Relaxed surfaces of YZr2N3 (I4/mmm)

Miller indices refer to the conventional cell with roughly a = 3.3 Å, c = 14.1 Å. A slab's termination, or an adsorbate's site, needn't be the most stable one. Unless it was free, the lattice is the bulk crystal's, which may come from another functional.

A (110) slab (12 N, 4 Y and 8 Zr atoms), relaxed in r2SCAN:
24
Lattice="4.6857 0 0 -2.3428 6.9984 0 0 0 22.3285" pbc="T T F"
Y 0 0 7.58
N 2.343 0 7.613
N 0 2.41 7.714
N 2.343 4.588 7.714
Zr 2.343 2.372 7.842
Zr 0 4.627 7.842
N 0 0 9.887
N 2.343 2.366 9.919
N 0 4.632 9.919
Y 2.343 0 10.012
Zr 0 2.329 10.077
Zr 2.343 4.67 10.077
Y 0 0 12.317
Zr 2.343 2.329 12.252
Zr 0 4.67 12.252
N 2.343 0 12.441
N 0 2.366 12.41
N 2.343 4.632 12.41
Zr 0 2.372 14.486
Zr 2.343 4.627 14.486
N 2.343 2.41 14.614
N 0 4.588 14.614
N 0 0 14.716
Y 2.343 0 14.749

A (110) slab with H added as an adsorbate (1 H, 24 N, 8 Y and 16 Zr atoms), relaxed in r2SCAN with the first 24 atoms held:
49
Lattice="2.3428 6.9984 0 -9.3714 0 0 0 0 22.3285" pbc="T T F"
Y -4.686 0 6.33
Y 0 0 6.33
N -7.029 0 6.363
N -2.343 0 6.363
N -4.686 2.41 6.464
N 0 2.41 6.464
N -7.029 4.588 6.464
N -2.343 4.588 6.464
Zr -7.029 2.372 6.592
Zr -2.343 2.372 6.592
Zr -4.686 4.627 6.592
Zr 0 4.627 6.592
N -4.686 0 8.637
N 0 0 8.637
N -7.029 2.366 8.669
N -2.343 2.366 8.669
N -4.686 4.632 8.669
N 0 4.632 8.669
Y -7.029 0 8.762
Y -2.343 0 8.762
Zr -4.686 2.329 8.827
Zr 0 2.329 8.827
Zr -7.029 4.67 8.827
Zr -2.343 4.67 8.827
Zr -7.059 2.33 11.015
Zr -2.314 2.333 11.021
Zr 0.001 4.645 11.01
Zr -4.685 4.671 11.006
Y -4.683 0.003 11.075
Y -0.002 0.021 11.087
N -2.343 0.013 11.196
N -4.687 2.37 11.16
N 0 2.377 11.154
N -7.029 4.631 11.158
N -2.342 4.633 11.168
N -4.685 6.996 11.194
Zr -4.693 2.369 13.237
Zr -7.023 4.648 13.244
N -7.018 2.409 13.329
N -2.357 2.425 13.325
Zr -2.347 4.628 13.251
N -0.003 4.6 13.339
Zr 0.01 2.408 13.435
N -4.682 4.591 13.357
N -7.027 6.892 13.419
Y -7.039 0.004 13.535
N -4.686 0.02 13.467
Y -2.33 0.009 13.533
H -0.022 2.18 15.389

A (110) slab with H added as an adsorbate (1 H, 24 N, 8 Y and 16 Zr atoms), relaxed in r2SCAN with the first 24 atoms held:
49
Lattice="2.3428 6.9984 0 -9.3714 0 0 0 0 22.3285" pbc="T T F"
Y -4.686 0 6.33
Y 0 0 6.33
N -7.029 0 6.363
N -2.343 0 6.363
N -4.686 2.41 6.464
N 0 2.41 6.464
N -7.029 4.588 6.464
N -2.343 4.588 6.464
Zr -7.029 2.372 6.592
Zr -2.343 2.372 6.592
Zr -4.686 4.627 6.592
Zr 0 4.627 6.592
N -4.686 0 8.637
N 0 0 8.637
N -7.029 2.366 8.669
N -2.343 2.366 8.669
N -4.686 4.632 8.669
N 0 4.632 8.669
Y -7.029 0 8.762
Y -2.343 0 8.762
Zr -4.686 2.329 8.827
Zr 0 2.329 8.827
Zr -7.029 4.67 8.827
Zr -2.343 4.67 8.827
Zr -7.03 2.333 11.014
Zr -2.31 2.333 11.011
Zr -4.719 4.666 11.011
Zr 0.001 4.665 11.014
Y -4.686 0 11.061
Y 0 0 11.104
N -2.341 0.023 11.189
N -4.673 2.366 11.15
N 0.005 2.371 11.205
N -7.034 4.628 11.205
N -2.355 4.632 11.15
N -4.688 6.975 11.189
N -6.932 2.338 13.225
Zr -4.705 2.365 13.233
Zr -2.324 4.633 13.233
N -0.096 4.661 13.225
N -2.319 2.436 13.368
Zr 0.054 2.428 13.367
Zr -7.082 4.57 13.367
N -4.709 4.562 13.368
N -4.686 0 13.464
Y -2.335 0.027 13.512
N 0 0 13.503
Y -4.693 6.972 13.512
H 1.171 3.499 14.98

A (110) slab (24 N, 8 Y and 16 Zr atoms), relaxed in HSE06+D4 with the first 24 atoms held:
48
Lattice="2.3428 6.9984 0 -9.3714 0 0 0 0 22.3285" pbc="T T F"
Y -4.686 0 6.33
Y 0 0 6.33
N -7.029 0 6.363
N -2.343 0 6.363
N -4.686 2.41 6.464
N 0 2.41 6.464
N -7.029 4.588 6.464
N -2.343 4.588 6.464
Zr -7.029 2.372 6.592
Zr -2.343 2.372 6.592
Zr -4.686 4.627 6.592
Zr 0 4.627 6.592
N -4.686 0 8.637
N 0 0 8.637
N -7.029 2.366 8.669
N -2.343 2.366 8.669
N -4.686 4.632 8.669
N 0 4.632 8.669
Y -7.029 0 8.762
Y -2.343 0 8.762
Zr -4.686 2.329 8.827
Zr 0 2.329 8.827
Zr -7.029 4.67 8.827
Zr -2.343 4.67 8.827
Y -4.686 0 11.035
Y 0 0 11.035
Zr -7.029 2.338 10.971
Zr -2.343 2.338 10.971
Zr -4.685 4.66 10.971
Zr 0 4.66 10.971
N -7.029 0 11.147
N -2.343 0 11.147
N -4.686 2.362 11.112
N -0.001 2.362 11.112
N -7.028 4.636 11.112
N -2.342 4.636 11.112
Zr -4.686 2.376 13.175
Zr 0 2.376 13.175
Zr -7.028 4.622 13.175
Zr -2.343 4.622 13.175
N -7.029 2.413 13.308
N -2.343 2.413 13.308
N -4.685 4.585 13.308
N 0 4.585 13.308
Y -7.029 0 13.429
N -4.686 0 13.414
Y -2.343 0 13.429
N 0 0 13.414

A (110) slab with H added as an adsorbate (1 H, 24 N, 8 Y and 16 Zr atoms), relaxed in HSE06+D4 with the first 24 atoms held:
49
Lattice="2.3428 6.9984 0 -9.3714 0 0 0 0 22.3285" pbc="T T F"
Y -4.686 0 6.33
Y 0 0 6.33
N -7.029 0 6.363
N -2.343 0 6.363
N -4.686 2.41 6.464
N 0 2.41 6.464
N -7.029 4.588 6.464
N -2.343 4.588 6.464
Zr -7.029 2.372 6.592
Zr -2.343 2.372 6.592
Zr -4.686 4.627 6.592
Zr 0 4.627 6.592
N -4.686 0 8.637
N 0 0 8.637
N -7.029 2.366 8.669
N -2.343 2.366 8.669
N -4.686 4.632 8.669
N 0 4.632 8.669
Y -7.029 0 8.762
Y -2.343 0 8.762
Zr -4.686 2.329 8.827
Zr 0 2.329 8.827
Zr -7.029 4.67 8.827
Zr -2.343 4.67 8.827
Y -4.683 0.004 11.042
Zr -7.056 2.335 10.979
Zr -2.316 2.34 10.986
Zr 0 4.641 10.975
Zr -4.684 4.665 10.97
Y -0.002 0.022 11.054
N -4.686 2.367 11.121
N 0 2.376 11.123
N -7.028 4.634 11.117
N -2.342 4.635 11.127
N -2.342 0.012 11.16
N -4.686 6.997 11.158
Zr -4.693 2.371 13.176
Zr -2.356 4.625 13.187
Zr -7.014 4.65 13.181
N -7.016 2.417 13.272
N -2.361 2.434 13.267
N -4.681 4.587 13.299
N -0.004 4.595 13.285
N -4.685 0.021 13.407
Zr 0.014 2.43 13.36
N -7.026 6.863 13.36
Y -7.04 0.005 13.462
Y -2.329 0.006 13.462
H -0.023 2.163 15.299

A (110) slab (12 N, 4 Y and 8 Zr atoms), relaxed in RPBE:
24
Lattice="4.7215 0 0 -2.3608 7.0536 0 0 0 22.3823" pbc="T T F"
Y 0 0 7.584
N 2.361 0 7.601
N 0 2.433 7.702
N 2.361 4.62 7.702
Zr 2.361 2.394 7.851
Zr 0 4.66 7.851
N 0 0 9.908
N 2.361 2.387 9.949
N 0 4.667 9.949
Y 2.361 0 10.025
Zr 0 2.346 10.09
Zr 2.361 4.707 10.09
Zr 2.361 2.346 12.292
Zr 0 4.707 12.292
Y 0 0 12.357
N 0 2.387 12.433
N 2.361 4.667 12.433
N 2.361 0 12.474
Zr 0 2.394 14.531
Zr 2.361 4.66 14.531
N 2.361 2.433 14.68
N 0 4.62 14.68
N 0 0 14.782
Y 2.361 0 14.798

A (110) slab with H added as an adsorbate (1 H, 24 N, 8 Y and 16 Zr atoms), relaxed in RPBE with the first 24 atoms held:
49
Lattice="2.3608 7.0536 0 -9.4431 0 0 0 0 22.3823" pbc="T T F"
Y -4.722 0 6.334
Y 0 0 6.334
N -7.082 0 6.351
N -2.361 0 6.351
N -4.722 2.433 6.452
N 0 2.433 6.452
N -7.082 4.62 6.452
N -2.361 4.62 6.452
Zr -7.082 2.394 6.601
Zr -2.361 2.394 6.601
Zr -4.722 4.66 6.601
Zr 0 4.66 6.601
N -4.722 0 8.658
N 0 0 8.658
N -7.082 2.387 8.699
N -2.361 2.387 8.699
N -4.722 4.667 8.699
N 0 4.667 8.699
Y -7.082 0 8.775
Y -2.361 0 8.775
Zr -4.722 2.346 8.84
Zr 0 2.346 8.84
Zr -7.082 4.707 8.84
Zr -2.361 4.707 8.84
Zr -4.721 4.68 11.048
Zr 0 4.708 11.043
Y -9.44 0.004 11.114
Y -4.724 0.023 11.129
Zr -2.394 2.349 11.054
Zr -7.05 2.353 11.061
N -7.082 0.014 11.232
N -4.721 2.398 11.183
N -0.001 2.391 11.186
N -7.083 4.668 11.194
N -2.361 4.667 11.184
N 0 7.052 11.228
Zr -0.007 2.39 13.28
Zr -7.095 4.66 13.294
Zr -2.348 4.686 13.287
N -7.099 2.448 13.387
N -2.352 2.43 13.392
N -4.725 4.634 13.404
N 0.004 4.627 13.42
N 0 0.025 13.53
Zr -4.707 2.445 13.49
N -2.358 6.928 13.482
Y -7.07 0.007 13.58
Y -2.37 0.004 13.582
H -4.746 2.192 15.444

A (110) slab with OH added as an adsorbate (1 H, 24 N, 1 O, 8 Y and 16 Zr atoms), relaxed in RPBE with the first 24 atoms held:
50
Lattice="2.3608 7.0536 0 -9.4431 0 0 0 0 22.3823" pbc="T T F"
Y -4.722 0 6.334
Y 0 0 6.334
N -7.082 0 6.351
N -2.361 0 6.351
N -4.722 2.433 6.452
N 0 2.433 6.452
N -7.082 4.62 6.452
N -2.361 4.62 6.452
Zr -7.082 2.394 6.601
Zr -2.361 2.394 6.601
Zr -4.722 4.66 6.601
Zr 0 4.66 6.601
N -4.722 0 8.658
N 0 0 8.658
N -7.082 2.387 8.699
N -2.361 2.387 8.699
N -4.722 4.667 8.699
N 0 4.667 8.699
Y -7.082 0 8.775
Y -2.361 0 8.775
Zr -4.722 2.346 8.84
Zr 0 2.346 8.84
Zr -7.082 4.707 8.84
Zr -2.361 4.707 8.84
Zr -7.082 2.347 11.041
Zr -4.692 4.7 11.049
Zr -2.362 2.378 11.052
Zr -0.029 4.698 11.054
Y -2.358 7.022 11.131
Y 2.358 7.05 11.105
N -7.081 0.002 11.225
N -4.721 2.382 11.183
N -0.001 2.385 11.187
N -2.361 4.649 11.22
N -7.081 4.663 11.185
N -0.001 7.042 11.229
Zr -4.736 2.371 13.284
Zr 0.015 2.396 13.285
Zr -7.075 4.663 13.277
N -7.087 2.426 13.417
N -2.354 2.417 13.39
N -4.747 4.619 13.383
N 0.025 4.606 13.381
N -4.723 0.115 13.51
N -7.081 7.033 13.528
Y -2.361 0.001 13.553
Zr -2.369 4.613 13.572
Y -4.721 7.052 13.556
O -2.361 4.727 15.61
H -2.342 5.458 16.239

A (110) slab with OH added as an adsorbate (1 H, 24 N, 1 O, 8 Y and 16 Zr atoms), relaxed in RPBE with the first 24 atoms held:
50
Lattice="2.3608 7.0536 0 -9.4431 0 0 0 0 22.3823" pbc="T T F"
Y -4.722 0 6.334
Y 0 0 6.334
N -7.082 0 6.351
N -2.361 0 6.351
N -4.722 2.433 6.452
N 0 2.433 6.452
N -7.082 4.62 6.452
N -2.361 4.62 6.452
Zr -7.082 2.394 6.601
Zr -2.361 2.394 6.601
Zr -4.722 4.66 6.601
Zr 0 4.66 6.601
N -4.722 0 8.658
N 0 0 8.658
N -7.082 2.387 8.699
N -2.361 2.387 8.699
N -4.722 4.667 8.699
N 0 4.667 8.699
Y -7.082 0 8.775
Y -2.361 0 8.775
Zr -4.722 2.346 8.84
Zr 0 2.346 8.84
Zr -7.082 4.707 8.84
Zr -2.361 4.707 8.84
Zr -2.363 2.342 11.048
Zr 0.003 4.712 11.048
Y -9.417 0.001 11.131
Zr -7.08 2.315 11.058
Zr -4.724 4.739 11.058
Y -2.387 7.053 11.131
N -7.082 0 11.159
N -2.361 0 11.21
N -4.725 2.39 11.19
N 0.003 2.388 11.188
N -7.079 4.663 11.19
N -2.364 4.665 11.188
Zr -4.728 2.388 13.289
Zr 0.006 2.384 13.29
Zr -7.076 4.665 13.289
Zr -2.367 4.669 13.289
N -7.079 2.444 13.395
N -2.363 2.434 13.414
N -4.725 4.61 13.395
N 0.002 4.619 13.414
N -0.013 0.01 13.503
N -2.348 7.044 13.503
Y -2.361 0 13.557
Y -7.082 0.001 13.966
O -7.082 0.003 16.048
H -7.088 0.002 17.009

A (001) slab with H added as an adsorbate (1 H, 24 N, 8 Y and 16 Zr atoms), relaxed in RPBE with the first 32 atoms held:
49
Lattice="6.6773 0 0 0 6.6773 0 0 0 27.0322" pbc="T T F"
N 1.669 1.669 6.373
N 5.008 1.669 6.373
N 1.669 5.008 6.373
N 5.008 5.008 6.373
Zr 0 0 6.514
Zr 3.339 0 6.514
Zr 0 3.339 6.514
Zr 3.339 3.339 6.514
N 0 0 8.656
N 3.339 0 8.656
Zr 1.669 1.669 8.713
Zr 5.008 1.669 8.713
N 0 3.339 8.656
N 3.339 3.339 8.656
Zr 1.669 5.008 8.713
Zr 5.008 5.008 8.713
Y 0 0 11.079
Y 3.339 0 11.079
N 1.669 1.669 11.079
N 5.008 1.669 11.079
Y 0 3.339 11.079
Y 3.339 3.339 11.079
N 1.669 5.008 11.079
N 5.008 5.008 11.079
N 0 0 13.492
N 3.339 0 13.492
Zr 1.669 1.669 13.454
Zr 5.008 1.669 13.454
N 0 3.339 13.492
N 3.339 3.339 13.492
Zr 1.669 5.008 13.454
Zr 5.008 5.008 13.454
Zr 0.036 0 15.783
Zr 3.303 0 15.783
N 1.669 1.67 15.807
N 5.008 1.678 15.763
Zr 0.049 3.339 15.787
Zr 3.29 3.339 15.787
N 1.669 5.007 15.807
N 5.008 4.999 15.763
N 3.399 0 17.924
N 6.617 0 17.924
Y 5.008 1.673 18.087
N 0.025 3.339 18.064
N 3.314 3.339 18.064
Y 5.008 5.004 18.087
Y 1.669 1.609 18.319
Y 1.669 5.068 18.319
H 1.669 0 20.014

A (001) slab with H added as an adsorbate (1 H, 24 N, 8 Y and 16 Zr atoms), relaxed in RPBE with the first 32 atoms held:
49
Lattice="6.6773 0 0 0 6.6773 0 0 0 27.0322" pbc="T T F"
Y 1.669 1.669 6.429
Y 5.008 1.669 6.429
Y 1.669 5.008 6.429
Y 5.008 5.008 6.429
N 0 0 6.473
N 3.339 0 6.473
N 0 3.339 6.473
N 3.339 3.339 6.473
Zr 0 0 8.774
Zr 3.339 0 8.774
N 1.669 1.669 8.763
N 5.008 1.669 8.763
Zr 0 3.339 8.774
Zr 3.339 3.339 8.774
N 1.669 5.008 8.763
N 5.008 5.008 8.763
N 0 0 11.04
N 3.339 0 11.04
N 0 3.339 11.04
N 3.339 3.339 11.04
Zr 1.669 1.669 11.079
Zr 5.008 1.669 11.079
Zr 1.669 5.008 11.079
Zr 5.008 5.008 11.079
Y 0 0 13.454
Y 3.339 0 13.454
N 1.669 1.669 13.454
N 5.008 1.669 13.454
Y 0 3.339 13.454
Y 3.339 3.339 13.454
N 1.669 5.008 13.454
N 5.008 5.008 13.454
Zr 1.626 1.626 15.824
Zr 5.051 1.626 15.824
Zr 1.626 5.051 15.824
Zr 5.051 5.051 15.824
N 0 0 15.862
N 3.339 0 15.893
N 0 3.339 15.893
N 3.339 3.339 15.911
Zr 3.339 0 18.035
Zr 0 3.339 18.035
Zr 3.339 3.339 18.012
N 1.693 1.693 18.117
N 4.984 1.693 18.117
N 1.693 4.984 18.117
N 4.984 4.984 18.117
Zr 0 0 18.221
H 0 0 20.159

A (001) slab with H added as an adsorbate (1 H, 24 N, 8 Y and 16 Zr atoms), relaxed in RPBE with the first 32 atoms held:
49
Lattice="6.6773 0 0 0 6.6773 0 0 0 27.0322" pbc="T T F"
N 1.669 1.669 6.373
N 5.008 1.669 6.373
N 1.669 5.008 6.373
N 5.008 5.008 6.373
Zr 0 0 6.514
Zr 3.339 0 6.514
Zr 0 3.339 6.514
Zr 3.339 3.339 6.514
N 0 0 8.656
N 3.339 0 8.656
Zr 1.669 1.669 8.713
Zr 5.008 1.669 8.713
N 0 3.339 8.656
N 3.339 3.339 8.656
Zr 1.669 5.008 8.713
Zr 5.008 5.008 8.713
Y 0 0 11.079
Y 3.339 0 11.079
N 1.669 1.669 11.079
N 5.008 1.669 11.079
Y 0 3.339 11.079
Y 3.339 3.339 11.079
N 1.669 5.008 11.079
N 5.008 5.008 11.079
N 0 0 13.492
N 3.339 0 13.492
Zr 1.669 1.669 13.454
Zr 5.008 1.669 13.454
N 0 3.339 13.492
N 3.339 3.339 13.492
Zr 1.669 5.008 13.454
Zr 5.008 5.008 13.454
Zr 0.024 0.024 15.789
Zr 3.314 0.024 15.789
N 1.669 1.669 15.757
N 5.008 1.669 15.799
Zr 0.024 3.314 15.789
Zr 3.314 3.314 15.789
N 1.669 5.008 15.799
N 5.008 5.008 15.77
N 3.346 3.346 17.999
N 6.67 3.346 17.999
N 3.346 6.67 17.999
N 6.67 6.67 18
Y 5.008 5.008 18.109
Y 5.008 1.669 18.154
Y 1.669 5.008 18.154
Y 1.669 1.669 18.409
H 1.677 1.677 20.51

A (001) slab with OH added as an adsorbate (1 H, 24 N, 1 O, 8 Y and 16 Zr atoms), relaxed in RPBE with the first 32 atoms held:
50
Lattice="6.6773 0 0 0 6.6773 0 0 0 27.0322" pbc="T T F"
N 1.669 1.669 6.373
N 5.008 1.669 6.373
N 1.669 5.008 6.373
N 5.008 5.008 6.373
Zr 0 0 6.514
Zr 3.339 0 6.514
Zr 0 3.339 6.514
Zr 3.339 3.339 6.514
N 0 0 8.656
N 3.339 0 8.656
Zr 1.669 1.669 8.713
Zr 5.008 1.669 8.713
N 0 3.339 8.656
N 3.339 3.339 8.656
Zr 1.669 5.008 8.713
Zr 5.008 5.008 8.713
Y 0 0 11.079
Y 3.339 0 11.079
N 1.669 1.669 11.079
N 5.008 1.669 11.079
Y 0 3.339 11.079
Y 3.339 3.339 11.079
N 1.669 5.008 11.079
N 5.008 5.008 11.079
N 0 0 13.492
N 3.339 0 13.492
Zr 1.669 1.669 13.454
Zr 5.008 1.669 13.454
N 0 3.339 13.492
N 3.339 3.339 13.492
Zr 1.669 5.008 13.454
Zr 5.008 5.008 13.454
Zr 0.037 0 15.784
Zr 3.296 0 15.78
N 1.667 1.671 15.808
N 5.008 1.679 15.759
Zr 0.055 3.339 15.786
Zr 3.282 3.339 15.786
N 1.667 5.006 15.808
N 5.008 4.998 15.759
N 3.401 0 17.91
N 6.604 0 17.93
Y 5.004 1.675 18.075
N 0.029 3.339 18.081
N 3.308 3.339 18.065
Y 5.004 5.002 18.075
Y 1.674 1.605 18.344
Y 1.674 5.072 18.344
O 1.782 0 20.151
H 1.046 0 20.784

A (001) slab with OH added as an adsorbate (1 H, 24 N, 1 O, 8 Y and 16 Zr atoms), relaxed in RPBE with the first 32 atoms held:
50
Lattice="6.6773 0 0 0 6.6773 0 0 0 27.0322" pbc="T T F"
N 1.669 1.669 6.373
N 5.008 1.669 6.373
N 1.669 5.008 6.373
N 5.008 5.008 6.373
Zr 0 0 6.514
Zr 3.339 0 6.514
Zr 0 3.339 6.514
Zr 3.339 3.339 6.514
N 0 0 8.656
N 3.339 0 8.656
Zr 1.669 1.669 8.713
Zr 5.008 1.669 8.713
N 0 3.339 8.656
N 3.339 3.339 8.656
Zr 1.669 5.008 8.713
Zr 5.008 5.008 8.713
Y 0 0 11.079
Y 3.339 0 11.079
N 1.669 1.669 11.079
N 5.008 1.669 11.079
Y 0 3.339 11.079
Y 3.339 3.339 11.079
N 1.669 5.008 11.079
N 5.008 5.008 11.079
N 0 0 13.492
N 3.339 0 13.492
Zr 1.669 1.669 13.454
Zr 5.008 1.669 13.454
N 0 3.339 13.492
N 3.339 3.339 13.492
Zr 1.669 5.008 13.454
Zr 5.008 5.008 13.454
Zr 0.026 0.027 15.787
Zr 3.311 0.027 15.788
N 1.668 1.669 15.758
N 5.007 1.669 15.794
Zr 0.026 3.312 15.787
Zr 3.311 3.312 15.788
N 1.669 5.008 15.794
N 5.007 5.008 15.765
N 3.346 3.347 18
N 6.669 3.347 18
N 3.346 6.669 18
N 6.669 6.669 18
Y 5.008 1.669 18.128
Y 1.669 5.008 18.128
Y 5.008 5.008 18.101
Y 1.669 1.669 18.495
O 1.667 1.669 20.596
H 1.656 1.669 21.558

A (001) slab with OH added as an adsorbate (1 H, 24 N, 1 O, 8 Y and 16 Zr atoms), relaxed in RPBE with the first 32 atoms held:
50
Lattice="6.6773 0 0 0 6.6773 0 0 0 27.0322" pbc="T T F"
Y 1.669 1.669 6.429
Y 5.008 1.669 6.429
Y 1.669 5.008 6.429
Y 5.008 5.008 6.429
N 0 0 6.473
N 3.339 0 6.473
N 0 3.339 6.473
N 3.339 3.339 6.473
Zr 0 0 8.774
Zr 3.339 0 8.774
N 1.669 1.669 8.763
N 5.008 1.669 8.763
Zr 0 3.339 8.774
Zr 3.339 3.339 8.774
N 1.669 5.008 8.763
N 5.008 5.008 8.763
N 0 0 11.04
N 3.339 0 11.04
N 0 3.339 11.04
N 3.339 3.339 11.04
Zr 1.669 1.669 11.079
Zr 5.008 1.669 11.079
Zr 1.669 5.008 11.079
Zr 5.008 5.008 11.079
Y 0 0 13.454
Y 3.339 0 13.454
N 1.669 1.669 13.454
N 5.008 1.669 13.454
Y 0 3.339 13.454
Y 3.339 3.339 13.454
N 1.669 5.008 13.454
N 5.008 5.008 13.454
Zr 1.699 1.64 15.821
Zr 4.981 1.642 15.815
Zr 1.697 5.035 15.815
Zr 4.98 5.036 15.816
N 0.001 -0.001 15.875
N 3.338 0 15.915
N 0.001 3.338 15.906
N 3.339 3.338 15.875
Zr 0 0 18.009
Zr 3.338 3.338 18.01
Zr 6.676 3.34 18.009
N 1.651 1.688 18.121
N 5.03 1.688 18.106
N 1.65 4.986 18.106
N 5.025 4.992 18.117
Zr 3.346 6.671 18.309
O 3.348 6.668 20.322
H 2.885 0.381 21.072

A (001) slab with H added as an adsorbate (1 H, 24 N, 8 Y and 16 Zr atoms), relaxed in RPBE with the first 24 atoms held:
49
Lattice="6.6773 0 0 0 6.6773 0 0 0 27.0322" pbc="T T F"
N 1.669 1.669 6.373
N 5.008 1.669 6.373
N 1.669 5.008 6.373
N 5.008 5.008 6.373
Zr 0 0 6.514
Zr 3.339 0 6.514
Zr 0 3.339 6.514
Zr 3.339 3.339 6.514
N 0 0 8.656
N 3.339 0 8.656
Zr 1.669 1.669 8.713
Zr 5.008 1.669 8.713
N 0 3.339 8.656
N 3.339 3.339 8.656
Zr 1.669 5.008 8.713
Zr 5.008 5.008 8.713
Y 0 0 11.079
Y 3.339 0 11.079
N 1.669 1.669 11.079
N 5.008 1.669 11.079
Y 0 3.339 11.079
Y 3.339 3.339 11.079
N 1.669 5.008 11.079
N 5.008 5.008 11.079
Zr 1.669 1.677 13.429
Zr 5.008 1.679 13.444
Zr 1.669 5 13.429
Zr 5.008 4.998 13.444
N 3.346 0 13.474
N 6.67 0 13.474
N 3.345 3.339 13.488
N 6.671 3.339 13.488
Zr 0.039 0 15.768
Zr 3.3 0 15.768
N 1.669 1.67 15.793
N 5.008 1.678 15.752
Zr 0.052 3.339 15.778
Zr 3.287 3.339 15.778
N 1.669 5.008 15.793
N 5.008 4.999 15.752
N 3.398 0 17.91
N 6.618 0 17.91
Y 5.008 1.673 18.073
N 0.026 3.339 18.054
N 3.313 3.339 18.054
Y 5.008 5.004 18.073
Y 1.669 1.608 18.309
Y 1.669 5.069 18.309
H 1.669 0 20.005

A (001) slab with H added as an adsorbate (1 H, 24 N, 8 Y and 16 Zr atoms), relaxed in RPBE with the first 24 atoms held:
49
Lattice="6.6773 0 0 0 6.6773 0 0 0 27.0322" pbc="T T F"
Y 1.669 1.669 6.429
Y 5.008 1.669 6.429
Y 1.669 5.008 6.429
Y 5.008 5.008 6.429
N 0 0 6.473
N 3.339 0 6.473
N 0 3.339 6.473
N 3.339 3.339 6.473
Zr 0 0 8.774
Zr 3.339 0 8.774
N 1.669 1.669 8.763
N 5.008 1.669 8.763
Zr 0 3.339 8.774
Zr 3.339 3.339 8.774
N 1.669 5.008 8.763
N 5.008 5.008 8.763
N 0 0 11.04
N 3.339 0 11.04
N 0 3.339 11.04
N 3.339 3.339 11.04
Zr 1.669 1.669 11.079
Zr 5.008 1.669 11.079
Zr 1.669 5.008 11.079
Zr 5.008 5.008 11.079
Y 0 0 13.435
N 1.672 1.672 13.419
N 5.006 1.672 13.419
N 1.672 5.006 13.419
N 5.006 5.006 13.419
Y 3.339 0 13.461
Y 0 3.339 13.461
Y 3.339 3.339 13.46
Zr 1.631 1.631 15.815
Zr 5.046 1.631 15.815
Zr 1.631 5.046 15.815
Zr 5.046 5.046 15.815
N 0 0 15.858
N 3.339 0 15.887
N 0 3.339 15.887
N 3.339 3.339 15.904
Zr 3.339 0 18.026
Zr 0 3.339 18.026
Zr 3.339 3.339 18.006
N 1.69 1.69 18.109
N 4.987 1.69 18.109
N 1.69 4.987 18.109
N 4.987 4.987 18.109
Zr 0 0 18.212
H 0 0 20.153

A (001) slab with H added as an adsorbate (1 H, 24 N, 8 Y and 16 Zr atoms), relaxed in RPBE with the first 24 atoms held:
49
Lattice="6.6773 0 0 0 6.6773 0 0 0 27.0322" pbc="T T F"
N 1.669 1.669 6.373
N 5.008 1.669 6.373
N 1.669 5.008 6.373
N 5.008 5.008 6.373
Zr 0 0 6.514
Zr 3.339 0 6.514
Zr 0 3.339 6.514
Zr 3.339 3.339 6.514
N 0 0 8.656
N 3.339 0 8.656
Zr 1.669 1.669 8.713
Zr 5.008 1.669 8.713
N 0 3.339 8.656
N 3.339 3.339 8.656
Zr 1.669 5.008 8.713
Zr 5.008 5.008 8.713
Y 0 0 11.079
Y 3.339 0 11.079
N 1.669 1.669 11.079
N 5.008 1.669 11.079
Y 0 3.339 11.079
Y 3.339 3.339 11.079
N 1.669 5.008 11.079
N 5.008 5.008 11.079
Zr 1.669 1.669 13.417
Zr 5.008 1.669 13.446
Zr 1.669 5.008 13.446
Zr 5.008 5.008 13.445
N 3.341 3.341 13.483
N 6.675 3.341 13.483
N 3.341 6.675 13.483
N 6.675 6.675 13.483
N 1.669 1.669 15.742
Zr 0.027 0.027 15.778
Zr 3.312 0.027 15.778
N 5.008 1.669 15.789
Zr 0.027 3.312 15.778
Zr 3.312 3.312 15.778
N 1.669 5.008 15.789
N 5.008 5.008 15.759
N 3.345 3.345 17.987
N 6.671 3.345 17.987
N 3.345 6.671 17.987
N 6.671 6.671 17.987
Y 5.008 1.669 18.142
Y 1.669 5.008 18.142
Y 5.008 5.008 18.097
Y 1.669 1.669 18.399
H 1.669 1.669 20.499

A (110) slab with O added as an adsorbate (24 N, 1 O, 8 Y and 16 Zr atoms), relaxed in RPBE with the first 24 atoms held:
49
Lattice="2.3608 7.0536 0 -9.4431 0 0 0 0 22.3823" pbc="T T F"
Y -4.722 0 6.334
Y 0 0 6.334
N -7.082 0 6.351
N -2.361 0 6.351
N -4.722 2.433 6.452
N 0 2.433 6.452
N -7.082 4.62 6.452
N -2.361 4.62 6.452
Zr -7.082 2.394 6.601
Zr -2.361 2.394 6.601
Zr -4.722 4.66 6.601
Zr 0 4.66 6.601
N -4.722 0 8.658
N 0 0 8.658
N -7.082 2.387 8.699
N -2.361 2.387 8.699
N -4.722 4.667 8.699
N 0 4.667 8.699
Y -7.082 0 8.775
Y -2.361 0 8.775
Zr -4.722 2.346 8.84
Zr 0 2.346 8.84
Zr -7.082 4.707 8.84
Zr -2.361 4.707 8.84
Zr -2.359 2.34 11.052
Zr -7.084 2.38 11.072
N -7.084 4.636 11.131
Zr -4.765 4.702 11.06
Zr 0.044 4.704 11.057
Y -2.366 7.046 11.116
N -2.359 0.003 11.237
N -4.727 2.388 11.193
N 0.006 2.387 11.188
N -2.359 4.655 11.195
Y -7.078 7.009 11.153
N -4.725 7.03 11.243
Zr -4.734 2.403 13.293
Zr 0.01 2.369 13.296
Zr -2.347 4.652 13.288
N -7.071 2.404 13.387
N -2.368 2.435 13.407
N -4.675 4.596 13.391
N -0.056 4.622 13.391
N -0.001 0.165 13.503
N -2.361 7.045 13.529
Y -2.363 0.011 13.595
Y -4.721 7.05 13.6
Zr -7.094 4.653 13.838
O -7.083 4.81 15.633
